Relaxed surfaces of RhAlBe2 (Fm-3m)

Miller indices refer to the conventional cell with roughly a = 5.5 Å. A slab's termination, or an adsorbate's site, needn't be the most stable one. Unless it was free, the lattice is the bulk crystal's, which may come from another functional.

A (100) slab (6 Al, 12 Be and 6 Rh atoms), relaxed in RPBE with the first 12 atoms held:
24
Lattice="3.9926 0 0 0 7.9852 0 0 0 22.8096" pbc="T T F"
Be 1.996 0 9.993
Be 0 1.996 9.993
Be 1.996 3.993 9.993
Be 0 5.989 9.993
Al 0 0 11.405
Rh 1.996 1.996 11.405
Al 0 3.993 11.405
Rh 1.996 5.989 11.405
Be 1.996 0 12.816
Be 0 1.996 12.816
Be 1.996 3.993 12.816
Be 0 5.989 12.816
Al 1.996 4.795 7.567
Be 0 6.109 7.709
Be 1.996 7.267 7.827
Al 1.996 1.95 8.422
Rh 0 0.127 8.737
Rh 0 3.854 8.696
Rh 0 0.139 14.113
Rh 0 3.866 14.072
Al 1.996 2.042 14.388
Be 1.996 4.711 14.983
Be 0 5.869 15.101
Al 1.996 7.183 15.242

A (100) slab (6 Al, 12 Be and 6 Rh atoms), relaxed in RPBE with the first 14 atoms held:
24
Lattice="3.9926 0 0 0 7.9852 0 0 0 22.8096" pbc="T T F"
Al 1.996 4.795 6.317
Be 0 6.109 6.459
Be 1.996 7.267 6.577
Al 1.996 1.95 7.172
Rh 0 3.854 7.446
Rh 0 0.127 7.487
Be 1.996 0 8.743
Be 0 1.996 8.743
Be 1.996 3.993 8.743
Be 0 5.989 8.743
Al 0 0 10.155
Rh 1.996 1.996 10.155
Al 0 3.993 10.155
Rh 1.996 5.989 10.155
Be 0 1.971 11.475
Be 1.996 4.137 11.594
Be 1.996 7.897 11.574
Be 0 5.985 11.741
Rh 0 3.83 12.833
Rh 0 0.146 12.87
Al 1.996 2.038 13.071
Be 1.996 4.673 13.799
Be 0 5.824 13.948
Al 1.996 7.161 14.007

A (100) slab with H added as an adsorbate (12 Al, 24 Be, 1 H and 12 Rh atoms), relaxed in RPBE with the first 28 atoms held:
49
Lattice="7.9852 0 0 0 7.9852 0 0 0 22.8096" pbc="T T F"
Al 1.996 4.795 6.317
Al 5.989 4.795 6.317
Be 0 6.109 6.459
Be 3.993 6.109 6.459
Be 1.996 7.267 6.577
Be 5.989 7.267 6.577
Al 1.996 1.95 7.172
Al 5.989 1.95 7.172
Rh 0 3.854 7.446
Rh 3.993 3.854 7.446
Rh 0 0.127 7.487
Rh 3.993 0.127 7.487
Be 1.996 0 8.743
Be 5.989 0 8.743
Be 0 1.996 8.743
Be 3.993 1.996 8.743
Be 1.996 3.993 8.743
Be 5.989 3.993 8.743
Be 0 5.989 8.743
Be 3.993 5.989 8.743
Al 0 0 10.155
Al 3.993 0 10.155
Rh 1.996 1.996 10.155
Rh 5.989 1.996 10.155
Al 0 3.993 10.155
Al 3.993 3.993 10.155
Rh 1.996 5.989 10.155
Rh 5.989 5.989 10.155
Be 0.036 2.028 11.51
Be 3.963 1.988 11.458
Be 1.948 4.071 11.592
Be 6.028 4.177 11.626
Be 1.992 7.893 11.571
Be 5.991 7.863 11.57
Be 3.923 5.991 11.745
Be 0.05 5.96 11.757
Rh 4.014 3.833 12.826
Rh 7.982 0.148 12.881
Rh 3.992 0.18 12.857
Al 5.969 2.02 13.025
Rh 7.977 3.804 12.996
Al 2.017 2.028 13.086
Be 2.05 4.719 13.742
Be 5.975 4.706 13.869
Be 4.022 5.838 13.942
Be 0.005 5.878 13.986
Al 2.024 7.185 14.01
Al 5.965 7.213 14.023
H 7.467 4.426 14.578

A (100) slab with H added as an adsorbate (12 Al, 24 Be, 1 H and 12 Rh atoms), relaxed in RPBE with the first 28 atoms held:
49
Lattice="7.9852 0 0 0 7.9852 0 0 0 22.8096" pbc="T T F"
Al 1.996 4.795 6.317
Al 5.989 4.795 6.317
Be 0 6.109 6.459
Be 3.993 6.109 6.459
Be 1.996 7.267 6.577
Be 5.989 7.267 6.577
Al 1.996 1.95 7.172
Al 5.989 1.95 7.172
Rh 0 3.854 7.446
Rh 3.993 3.854 7.446
Rh 0 0.127 7.487
Rh 3.993 0.127 7.487
Be 1.996 0 8.743
Be 5.989 0 8.743
Be 0 1.996 8.743
Be 3.993 1.996 8.743
Be 1.996 3.993 8.743
Be 5.989 3.993 8.743
Be 0 5.989 8.743
Be 3.993 5.989 8.743
Al 0 0 10.155
Al 3.993 0 10.155
Rh 1.996 1.996 10.155
Rh 5.989 1.996 10.155
Al 0 3.993 10.155
Al 3.993 3.993 10.155
Rh 1.996 5.989 10.155
Rh 5.989 5.989 10.155
Be 7.958 1.927 11.474
Be 4.015 1.991 11.469
Be 5.943 4.1 11.584
Be 1.999 7.897 11.552
Be 5.996 7.888 11.563
Be 1.984 4.335 11.725
Be 4.077 5.981 11.733
Be 0.082 5.983 11.826
Rh 7.945 3.783 12.778
Rh 0.009 0.122 12.894
Rh 4.021 0.175 12.861
Rh 3.939 3.82 12.873
Al 1.982 2.051 13.014
Al 5.968 2.029 13.072
Be 5.94 4.67 13.755
Be 3.945 5.832 13.937
Be 1.898 4.685 14.001
Al 5.987 7.139 14.012
Al 2.024 7.221 13.972
Be 7.968 5.751 14.067
H 0.87 5.076 15.055

A (100) slab (12 Al, 24 Be and 12 Rh atoms), relaxed in RPBE with the first 28 atoms held:
48
Lattice="7.9852 0 0 0 7.9852 0 0 0 22.8096" pbc="T T F"
Al 1.996 4.795 6.317
Al 5.989 4.795 6.317
Be 0 6.109 6.459
Be 3.993 6.109 6.459
Be 1.996 7.267 6.577
Be 5.989 7.267 6.577
Al 1.996 1.95 7.172
Al 5.989 1.95 7.172
Rh 0 3.854 7.446
Rh 3.993 3.854 7.446
Rh 0 0.127 7.487
Rh 3.993 0.127 7.487
Be 1.996 0 8.743
Be 5.989 0 8.743
Be 0 1.996 8.743
Be 3.993 1.996 8.743
Be 1.996 3.993 8.743
Be 5.989 3.993 8.743
Be 0 5.989 8.743
Be 3.993 5.989 8.743
Al 0 0 10.155
Al 3.993 0 10.155
Rh 1.996 1.996 10.155
Rh 5.989 1.996 10.155
Al 0 3.993 10.155
Al 3.993 3.993 10.155
Rh 1.996 5.989 10.155
Rh 5.989 5.989 10.155
Be 0.002 1.97 11.482
Be 3.989 1.971 11.48
Be 1.997 4.136 11.585
Be 5.989 4.149 11.59
Be 1.997 7.894 11.572
Be 5.989 7.892 11.571
Be 0.006 5.985 11.742
Be 3.98 5.984 11.739
Rh 3.997 3.83 12.834
Rh 7.982 3.836 12.829
Rh 7.981 0.147 12.875
Rh 3.998 0.151 12.876
Al 1.995 2.039 13.062
Al 5.99 2.038 13.067
Be 1.997 4.683 13.789
Be 5.991 4.675 13.808
Be 3.994 5.829 13.948
Be 0.003 5.83 13.952
Al 2 7.171 14.015
Al 5.989 7.16 14.019

A (110) slab (4 Al, 8 Be and 4 Rh atoms), relaxed in RPBE with the first 8 atoms held:
16
Lattice="3.9926 0 0 0 5.6464 0 0 0 20.3289" pbc="T T F"
Al 0 2.823 5.815
Be 1.996 1.283 5.86
Be 1.996 4.363 5.86
Rh 0 0 6.066
Al 1.996 0 7.916
Be 0 1.412 7.916
Rh 1.996 2.823 7.916
Be 0 4.235 7.916
Rh 0 0 9.933
Be 1.996 1.383 9.904
Al 0 2.823 9.885
Be 1.996 4.263 9.904
Rh 1.996 2.823 11.741
Al 1.996 0 12.015
Be 0 1.556 11.961
Be 0 4.091 11.961

A (110) slab with H added as an adsorbate (8 Al, 16 Be, 1 H and 8 Rh atoms), relaxed in RPBE with the first 16 atoms held:
33
Lattice="3.9926 5.6464 0 -3.9926 5.6464 0 0 0 20.3289" pbc="T T F"
Al 0 2.823 5.815
Al 0 8.47 5.815
Be -1.996 4.363 5.86
Be 1.996 4.363 5.86
Be -1.996 6.93 5.86
Be 1.996 6.93 5.86
Rh 0 0 6.066
Rh 0 5.646 6.066
Be 0 1.412 7.916
Rh -1.996 2.823 7.916
Rh 1.996 2.823 7.916
Be 0 4.235 7.916
Al -1.996 5.646 7.916
Al 1.996 5.646 7.916
Be 0 7.058 7.916
Be 0 9.881 7.916
Be 1.555 4.269 9.832
Be -2.437 7.024 9.832
Al -0.464 2.823 9.941
Be -2.574 4.309 9.864
Be 1.419 6.984 9.864
Al -0.468 8.47 9.907
Rh -0.536 5.494 10.166
Rh 3.456 5.799 10.166
Rh 1.558 2.823 11.706
Rh 1.552 8.47 11.758
Al 1.519 5.583 11.973
Al -2.473 5.709 11.973
Be -0.435 7.231 11.972
Be -0.435 9.708 11.972
Be -0.432 1.639 12.153
Be -0.432 4.007 12.153
H -1.267 2.823 13.047

A (110) slab with H added as an adsorbate (8 Al, 16 Be, 1 H and 8 Rh atoms), relaxed in RPBE with the first 16 atoms held:
33
Lattice="3.9926 5.6464 0 -3.9926 5.6464 0 0 0 20.3289" pbc="T T F"
Al 0 2.823 5.815
Al 0 8.47 5.815
Be -1.996 4.363 5.86
Be 1.996 4.363 5.86
Be -1.996 6.93 5.86
Be 1.996 6.93 5.86
Rh 0 0 6.066
Rh 0 5.646 6.066
Be 0 1.412 7.916
Rh -1.996 2.823 7.916
Rh 1.996 2.823 7.916
Be 0 4.235 7.916
Al -1.996 5.646 7.916
Al 1.996 5.646 7.916
Be 0 7.058 7.916
Be 0 9.881 7.916
Be 2.536 4.272 9.797
Be 2.49 7.029 9.789
Be -1.501 4.27 9.866
Al 0.479 8.461 9.927
Al 0.493 2.828 9.953
Be -1.452 6.985 9.961
Rh -3.465 5.658 10.111
Rh 0.558 5.559 10.197
Rh -1.5 2.64 11.704
Rh -1.51 8.682 11.765
Be 0.587 1.522 12.024
Al -1.48 5.537 12.024
Al 2.503 5.688 11.965
Be 0.35 7.251 12.006
Be 0.606 9.656 12.029
Be 0.386 3.943 12.165
H 1.729 3.879 13.088

A (110) slab with H added as an adsorbate (8 Al, 16 Be, 1 H and 8 Rh atoms), relaxed in RPBE with the first 16 atoms held:
33
Lattice="3.9926 5.6464 0 -3.9926 5.6464 0 0 0 20.3289" pbc="T T F"
Al 0 2.823 5.815
Al 0 8.47 5.815
Be -1.996 4.363 5.86
Be 1.996 4.363 5.86
Be -1.996 6.93 5.86
Be 1.996 6.93 5.86
Rh 0 0 6.066
Rh 0 5.646 6.066
Be 0 1.412 7.916
Rh -1.996 2.823 7.916
Rh 1.996 2.823 7.916
Be 0 4.235 7.916
Al -1.996 5.646 7.916
Al 1.996 5.646 7.916
Be 0 7.058 7.916
Be 0 9.881 7.916
Be 2.507 6.973 9.713
Be -1.435 7.019 9.831
Be 2.637 4.427 9.852
Al 0.471 8.427 9.869
Al 0.432 2.993 9.966
Be -1.595 4.467 10.127
Rh 0.549 5.666 10.31
Rh -3.441 6.032 10.427
Rh -1.594 2.443 11.573
Rh -1.649 8.729 11.723
Be 0.592 9.763 11.826
Al 2.442 5.621 12.108
Al -1.512 6.049 12.11
Be 0.319 7.579 12.116
Be 0.017 4.136 12.208
Be 0.455 1.852 12.316
H -0.81 4.955 13.245

A (110) slab (8 Al, 16 Be and 8 Rh atoms), relaxed in RPBE with the first 16 atoms held:
32
Lattice="3.9926 5.6464 0 -3.9926 5.6464 0 0 0 20.3289" pbc="T T F"
Al 0 2.823 5.815
Al 0 8.47 5.815
Be -1.996 4.363 5.86
Be 1.996 4.363 5.86
Be -1.996 6.93 5.86
Be 1.996 6.93 5.86
Rh 0 0 6.066
Rh 0 5.646 6.066
Be 0 1.412 7.916
Rh -1.996 2.823 7.916
Rh 1.996 2.823 7.916
Be 0 4.235 7.916
Al -1.996 5.646 7.916
Al 1.996 5.646 7.916
Be 0 7.058 7.916
Be 0 9.881 7.916
Al -0.448 2.823 9.934
Be -2.5 4.287 9.856
Be 1.528 4.275 9.852
Be -2.465 7.017 9.852
Be 1.493 7.006 9.856
Al -0.452 8.47 9.927
Rh -0.499 5.612 10.101
Rh 3.494 5.68 10.101
Rh 1.58 2.823 11.718
Rh 1.58 8.47 11.709
Al 1.564 5.637 12.004
Al -2.428 5.656 12.004
Be -0.398 7.236 12.035
Be -0.398 9.703 12.035
Be -0.406 1.6 12.076
Be -0.406 4.047 12.076
